Relaxed surfaces of InCdSbTe (Pca21)

Miller indices refer to the conventional cell with roughly a = 8.0 Å, b = 9.2 Å, c = 7.6 Å. A slab's termination, or an adsorbate's site, needn't be the most stable one. Unless it was free, the lattice is the bulk crystal's, which may come from another functional.

A (010) slab (8 Cd, 8 In, 8 Sb and 8 Te atoms), relaxed in r2SCAN+rVV10:
32
Lattice="7.5604 0 0 0 7.9644 0 0 0 30.5039" pbc="T T F"
Te 2.927 0.525 7.014
Te 6.707 3.458 7.014
Cd 0.298 1.038 7.775
Cd 4.078 2.944 7.775
In 7.477 4.602 9.5
Sb 2.746 4.688 9.462
In 3.697 7.344 9.5
Sb 6.527 7.259 9.462
In 7.478 0.651 11.732
In 3.698 3.332 11.732
Sb 2.741 0.685 11.803
Sb 6.521 3.297 11.803
Cd 0.007 4.655 13.991
Cd 3.787 7.292 13.991
Te 2.85 4.61 14.139
Te 6.63 7.336 14.139
Te 2.85 0.628 16.365
Te 6.63 3.354 16.365
Cd 0.007 0.673 16.513
Cd 3.787 3.309 16.513
Sb 2.741 4.667 18.701
Sb 6.521 7.279 18.701
In 7.478 4.633 18.772
In 3.698 7.314 18.772
In 7.477 0.62 21.004
Sb 2.746 0.706 21.042
Sb 6.527 3.277 21.042
In 3.697 3.362 21.004
Cd 0.298 5.021 22.729
Cd 4.078 6.926 22.729
Te 2.927 4.507 23.49
Te 6.707 7.44 23.49

A (100) slab (8 Cd, 8 In, 8 Sb and 8 Te atoms), relaxed in r2SCAN+rVV10:
32
Lattice="7.5604 0 0 0 9.2111 0 0 0 27.7013" pbc="T T F"
Sb 6.71 1.156 6.766
Te 6.789 5.767 7.056
In 4.209 1.068 7.854
Cd 4.199 5.828 7.913
Cd 7.378 3.319 8.409
In 7.383 8.197 8.435
Te 2.8 3.442 8.507
Sb 2.697 8.049 8.602
Sb 6.517 8.023 11.122
Cd 3.759 3.388 11.218
Te 6.613 3.46 11.171
In 3.699 8.164 11.25
In 7.461 1.065 12.484
Te 2.836 5.751 12.524
Cd 7.545 5.822 12.477
Sb 2.713 1.205 12.586
Sb 6.493 1.205 15.115
In 3.681 1.065 15.217
Cd 3.765 5.822 15.225
Te 6.616 5.751 15.178
Cd 7.54 3.388 16.484
Te 2.832 3.46 16.53
In 7.479 8.164 16.452
Sb 2.737 8.023 16.579
Sb 6.477 8.049 19.099
Te 6.58 3.442 19.195
Cd 3.597 3.319 19.292
In 3.603 8.197 19.267
In 0.428 1.068 19.848
Cd 0.419 5.828 19.789
Te 3.009 5.767 20.645
Sb 2.93 1.156 20.936

A (110) slab (8 Cd, 8 In, 8 Sb and 8 Te atoms), relaxed in r2SCAN+rVV10 with the first 12 atoms held:
32
Lattice="7.5604 0 0 0 12.1769 0 0 0 25.4679" pbc="T T F"
Cd 3.829 2.207 10.685
Te 6.674 2.185 10.765
Sb 2.784 9.169 11.726
In 7.534 9.044 11.807
In 3.754 6.583 12.172
Sb 6.564 6.458 12.253
Te 2.894 1.265 13.215
Cd 0.049 1.244 13.294
Sb 6.564 10.875 13.699
In 3.754 10.777 13.811
Te 2.894 5.608 14.724
Cd 0.049 5.69 14.714
Te 2.983 8.385 7.094
Sb 6.69 5.395 7.434
Cd 0.352 7.833 7.856
In 4.163 6.149 8.26
Te 3.074 0.571 8.49
Te 6.653 10 9.229
Cd 3.709 10.123 9.258
Cd 0.529 0.224 9.362
In 7.488 4.901 10.079
Sb 2.772 4.77 10.261
Te 6.655 3.041 15.288
Cd 3.749 2.913 15.402
Cd 4.197 7.651 16.17
In 7.443 9.956 16.218
Sb 2.748 9.997 16.334
Te 6.806 7.276 16.933
In 0.402 1.532 17.318
In 4.063 12.131 17.606
Sb 2.916 2.44 18.03
Sb 6.655 11.531 18.446

A (320) slab (20 Cd, 20 In, 20 Sb and 20 Te atoms), relaxed in r2SCAN+rVV10:
80
Lattice="7.5604 0 0 0 31.8956 0 0 0 23.6868" pbc="T T F"
Sb 6.616 0.404 6.929
Sb 2.839 11.463 6.89
Sb 6.623 24.411 6.86
Te 2.924 19.439 6.968
Sb 2.769 3.459 7.064
Te 6.666 16.522 7.106
Te 2.888 27.357 7.109
Te 6.66 8.535 7.168
In 4.082 1.112 7.78
In 0.156 2.787 7.804
Cd 4 9.14 7.783
In 0.305 10.953 7.84
Cd 4.023 17.051 7.817
Cd 0.372 18.883 7.826
In 4.096 24.947 7.841
Cd 0.225 26.744 7.766
In 3.626 12.608 9.33
Cd 3.726 20.62 9.392
In 7.441 23.431 9.359
Cd 7.463 31.396 9.439
In 3.653 4.482 9.546
Sb 6.484 4.651 9.496
Te 2.805 7.247 9.509
Sb 2.725 15.282 9.5
In 7.461 15.256 9.522
Te 6.601 20.653 9.548
Te 2.798 31.179 9.536
Cd 7.495 7.267 9.569
Sb 6.457 12.62 9.558
Sb 2.711 23.238 9.569
Cd 3.764 28.464 9.573
Te 6.629 28.619 9.557
Cd 3.728 0.682 11.84
In 7.439 3.42 11.832
Te 2.797 11.282 11.768
Cd 7.487 11.358 11.825
Sb 6.485 16.629 11.78
Cd 7.509 19.23 11.847
Te 2.816 19.254 11.77
Sb 6.509 24.518 11.797
In 3.679 24.643 11.813
Te 6.597 0.659 11.917
Sb 2.705 3.283 11.907
Cd 3.707 8.555 11.862
Te 6.578 8.631 11.919
In 3.659 16.492 11.854
In 7.46 27.165 11.874
Sb 2.729 27.291 11.89
Sb 2.677 7.292 14.129
Cd 3.715 12.646 14.118
In 7.433 15.431 14.141
Te 2.848 23.19 14.13
Cd 7.544 23.345 14.114
Sb 6.492 28.571 14.118
Te 2.821 31.156 14.139
Sb 6.506 4.63 14.186
In 3.681 4.657 14.165
Te 6.585 12.666 14.178
Sb 2.703 15.261 14.191
Cd 3.683 20.413 14.247
Te 6.578 20.629 14.151
In 3.66 28.377 14.328
Cd 7.506 31.188 14.295
In 7.406 7.305 14.357
In 4.085 8.959 15.847
In 0.316 26.861 15.846
Cd 4.152 1.03 15.861
Cd 0.243 2.861 15.87
Cd 0.22 10.773 15.904
In 3.936 17.126 15.883
In 0.302 18.801 15.907
Cd 4.005 25.064 15.921
Te 2.88 11.378 16.519
Te 2.885 3.391 16.58
Sb 6.549 16.453 16.623
Te 6.668 24.452 16.578
Te 6.704 0.473 16.719
Sb 6.62 8.45 16.797
Sb 2.835 19.509 16.757
Sb 2.843 27.397 16.827
